Relaxed surfaces of RhGa7O12 (P-1)

Miller indices refer to the conventional cell with roughly a = 7.6 Å, b = 7.7 Å, c = 8.4 Å, alpha = 72.3°, beta = 75.6°, gamma = 67.0°. A slab's termination, or an adsorbate's site, needn't be the most stable one. Unless it was free, the lattice is the bulk crystal's, which may come from another functional.

A (110) slab (28 Ga, 48 O and 4 Rh atoms), relaxed in RPBE:
80
Lattice="8.6096 0 0 0.4527 8.6074 0 0 0 24.795" pbc="T T F"
O 1.012 1.318 7.246
O 7.693 7.666 7.243
O 5.469 0.93 7.262
O 7.848 3.187 7.263
O 3.235 3.436 7.256
O 1.464 5.291 7.269
O 5.463 5.553 7.26
O 3.704 7.42 7.271
Rh 7.547 1.122 7.403
Ga 1.241 3.305 7.54
Ga 5.698 7.542 7.539
Ga 3.463 5.427 7.559
Ga 2.108 0.054 8.162
Ga 4.37 2.199 8.155
Ga 6.64 4.354 8.155
Ga 8.895 6.501 8.159
O 3.228 1.143 9.237
O 5.501 3.281 9.219
O 7.754 5.44 9.236
O 1.429 7.573 9.193
O 7.573 1.099 9.398
O 1.242 3.277 9.486
O 3.478 5.404 9.509
O 5.724 7.546 9.483
Ga 6.393 0.061 10.444
Ga 8.674 2.218 10.451
Ga 2.304 4.393 10.542
Ga 4.571 6.512 10.531
Ga 3.302 1.07 11.219
Ga 5.572 3.226 11.215
Ga 7.785 5.379 11.226
O 5.282 1.269 11.332
O 7.53 3.396 11.339
Rh 1.406 7.594 11.291
O 1.135 5.546 11.412
O 3.468 7.742 11.396
O 1.182 1.048 11.459
O 3.463 3.169 11.459
O 5.725 5.321 11.46
O 7.94 7.484 11.463
O 3.133 1.213 13.336
O 5.438 3.384 13.332
O 7.652 5.547 13.335
O 1.305 7.699 13.336
O 1.3 3.125 13.399
O 3.632 5.322 13.383
O 7.643 0.991 13.463
Rh 3.362 3.274 13.504
O 5.848 7.472 13.456
Ga 1.014 1.19 13.576
Ga 5.592 5.489 13.569
Ga 7.805 7.642 13.58
Ga 4.251 0.043 14.344
Ga 8.806 4.355 14.264
Ga 2.464 6.475 14.253
Ga 6.532 2.199 14.351
O 7.653 3.322 15.312
O 1.29 5.464 15.286
O 3.526 7.591 15.309
O 5.352 1.161 15.397
O 1.088 1.118 15.558
O 3.339 3.294 15.602
O 5.624 5.428 15.559
O 7.876 7.587 15.576
Ga 8.555 0.061 16.64
Ga 2.207 2.206 16.633
Ga 4.483 4.366 16.636
Ga 6.737 6.514 16.64
Ga 1.305 5.44 17.236
Ga 7.679 3.325 17.256
Ga 3.527 7.563 17.255
Rh 5.378 1.139 17.392
O 3.303 0.943 17.549
O 7.456 1.33 17.533
O 1.064 3.448 17.524
O 7.915 5.314 17.535
O 3.304 5.576 17.526
O 1.533 7.432 17.539
O 5.529 7.681 17.532
O 5.684 3.201 17.552

A (110) slab with H added as an adsorbate (28 Ga, 1 H, 48 O and 4 Rh atoms, net moment 1 μB), relaxed in RPBE with the first 52 atoms held:
81
Lattice="8.6096 0 0 0.4527 8.6074 0 0 0 24.795" pbc="T T F"
O 5.469 0.93 6.012
O 1.012 1.318 5.996
O 7.848 3.187 6.013
O 3.235 3.436 6.006
O 1.464 5.291 6.019
O 5.463 5.553 6.01
O 3.704 7.42 6.021
O 7.693 7.666 5.993
Rh 7.547 1.122 6.153
Ga 1.241 3.305 6.29
Ga 3.463 5.427 6.309
Ga 5.698 7.542 6.289
Ga 2.108 0.054 6.912
Ga 4.37 2.199 6.905
Ga 6.64 4.354 6.905
Ga 8.895 6.501 6.909
O 1.429 7.573 7.943
O 3.228 1.143 7.987
O 5.501 3.281 7.969
O 7.754 5.44 7.986
O 7.573 1.099 8.148
O 1.242 3.277 8.236
O 5.724 7.546 8.233
O 3.478 5.404 8.259
Ga 6.393 0.061 9.194
Ga 8.674 2.218 9.201
Ga 2.304 4.393 9.292
Ga 4.571 6.512 9.281
Ga 3.302 1.07 9.969
Ga 5.572 3.226 9.965
Ga 7.785 5.379 9.976
Rh 1.406 7.594 10.041
O 5.282 1.269 10.082
O 7.53 3.396 10.089
O 3.468 7.742 10.146
O 1.182 1.048 10.209
O 3.463 3.169 10.209
O 5.725 5.321 10.21
O 1.135 5.546 10.162
O 7.94 7.484 10.213
O 3.133 1.213 12.086
O 1.3 3.125 12.149
O 5.438 3.384 12.082
O 3.632 5.322 12.133
O 7.652 5.547 12.085
O 1.305 7.699 12.086
O 7.643 0.991 12.213
O 5.848 7.472 12.206
Ga 1.014 1.19 12.326
Rh 3.362 3.274 12.254
Ga 5.592 5.489 12.319
Ga 7.805 7.642 12.33
Ga 8.79 4.338 13.015
Ga 2.478 6.49 13.001
Ga 4.291 0.081 13.091
Ga 6.496 2.176 13.105
O 1.283 5.477 14.034
O 5.356 1.162 14.115
O 7.647 3.301 14.084
O 3.539 7.609 14.074
O 1.099 1.086 14.318
O 5.624 5.434 14.345
O 7.893 7.574 14.337
O 3.325 3.291 14.392
Ga 8.421 0.196 15.339
Ga 2.266 2.111 15.418
Ga 4.506 4.336 15.414
Ga 6.788 6.481 15.418
Ga 1.338 5.252 15.937
Ga 7.64 3.31 16.04
Ga 3.757 7.548 15.983
O 3.25 5.636 16.249
O 1.103 3.361 16.29
O 7.989 5.277 16.295
O 3.263 0.846 16.419
Rh 5.398 1.14 16.398
O 7.496 1.38 16.434
O 5.68 3.274 16.432
O 1.349 7.526 16.415
O 5.633 7.592 16.418
H 1.207 7.693 17.363

A (110) slab with H added as an adsorbate (28 Ga, 1 H, 48 O and 4 Rh atoms, net moment 1 μB), relaxed in RPBE with the first 52 atoms held:
81
Lattice="8.6096 0 0 0.4527 8.6074 0 0 0 24.795" pbc="T T F"
O 5.469 0.93 6.012
O 1.012 1.318 5.996
O 7.848 3.187 6.013
O 3.235 3.436 6.006
O 1.464 5.291 6.019
O 5.463 5.553 6.01
O 3.704 7.42 6.021
O 7.693 7.666 5.993
Rh 7.547 1.122 6.153
Ga 1.241 3.305 6.29
Ga 3.463 5.427 6.309
Ga 5.698 7.542 6.289
Ga 2.108 0.054 6.912
Ga 4.37 2.199 6.905
Ga 6.64 4.354 6.905
Ga 8.895 6.501 6.909
O 1.429 7.573 7.943
O 3.228 1.143 7.987
O 5.501 3.281 7.969
O 7.754 5.44 7.986
O 7.573 1.099 8.148
O 1.242 3.277 8.236
O 5.724 7.546 8.233
O 3.478 5.404 8.259
Ga 6.393 0.061 9.194
Ga 8.674 2.218 9.201
Ga 2.304 4.393 9.292
Ga 4.571 6.512 9.281
Ga 3.302 1.07 9.969
Ga 5.572 3.226 9.965
Ga 7.785 5.379 9.976
Rh 1.406 7.594 10.041
O 5.282 1.269 10.082
O 7.53 3.396 10.089
O 3.468 7.742 10.146
O 1.182 1.048 10.209
O 3.463 3.169 10.209
O 5.725 5.321 10.21
O 1.135 5.546 10.162
O 7.94 7.484 10.213
O 3.133 1.213 12.086
O 1.3 3.125 12.149
O 5.438 3.384 12.082
O 3.632 5.322 12.133
O 7.652 5.547 12.085
O 1.305 7.699 12.086
O 7.643 0.991 12.213
O 5.848 7.472 12.206
Ga 1.014 1.19 12.326
Rh 3.362 3.274 12.254
Ga 5.592 5.489 12.319
Ga 7.805 7.642 12.33
Ga 8.797 4.349 13.02
Ga 2.472 6.482 13.011
Ga 4.281 0.066 13.103
Ga 6.505 2.176 13.107
O 1.292 5.462 14.037
O 5.348 1.167 14.11
O 7.648 3.308 14.067
O 3.531 7.604 14.063
O 1.087 1.117 14.347
O 5.625 5.425 14.324
O 7.881 7.582 14.341
O 3.34 3.29 14.353
Ga 8.558 0.042 15.408
Ga 2.207 2.221 15.396
Ga 4.497 4.347 15.398
Ga 6.729 6.523 15.404
Ga 7.655 3.356 16.007
Ga 1.306 5.438 15.986
Ga 3.556 7.525 16.004
O 3.363 0.964 16.31
Rh 5.38 1.135 16.348
O 7.403 1.31 16.295
O 1.047 3.439 16.287
O 7.925 5.328 16.287
O 3.297 5.553 16.27
O 1.558 7.436 16.305
O 5.516 7.646 16.336
O 5.698 3.231 16.359
H 5.391 1.121 17.893
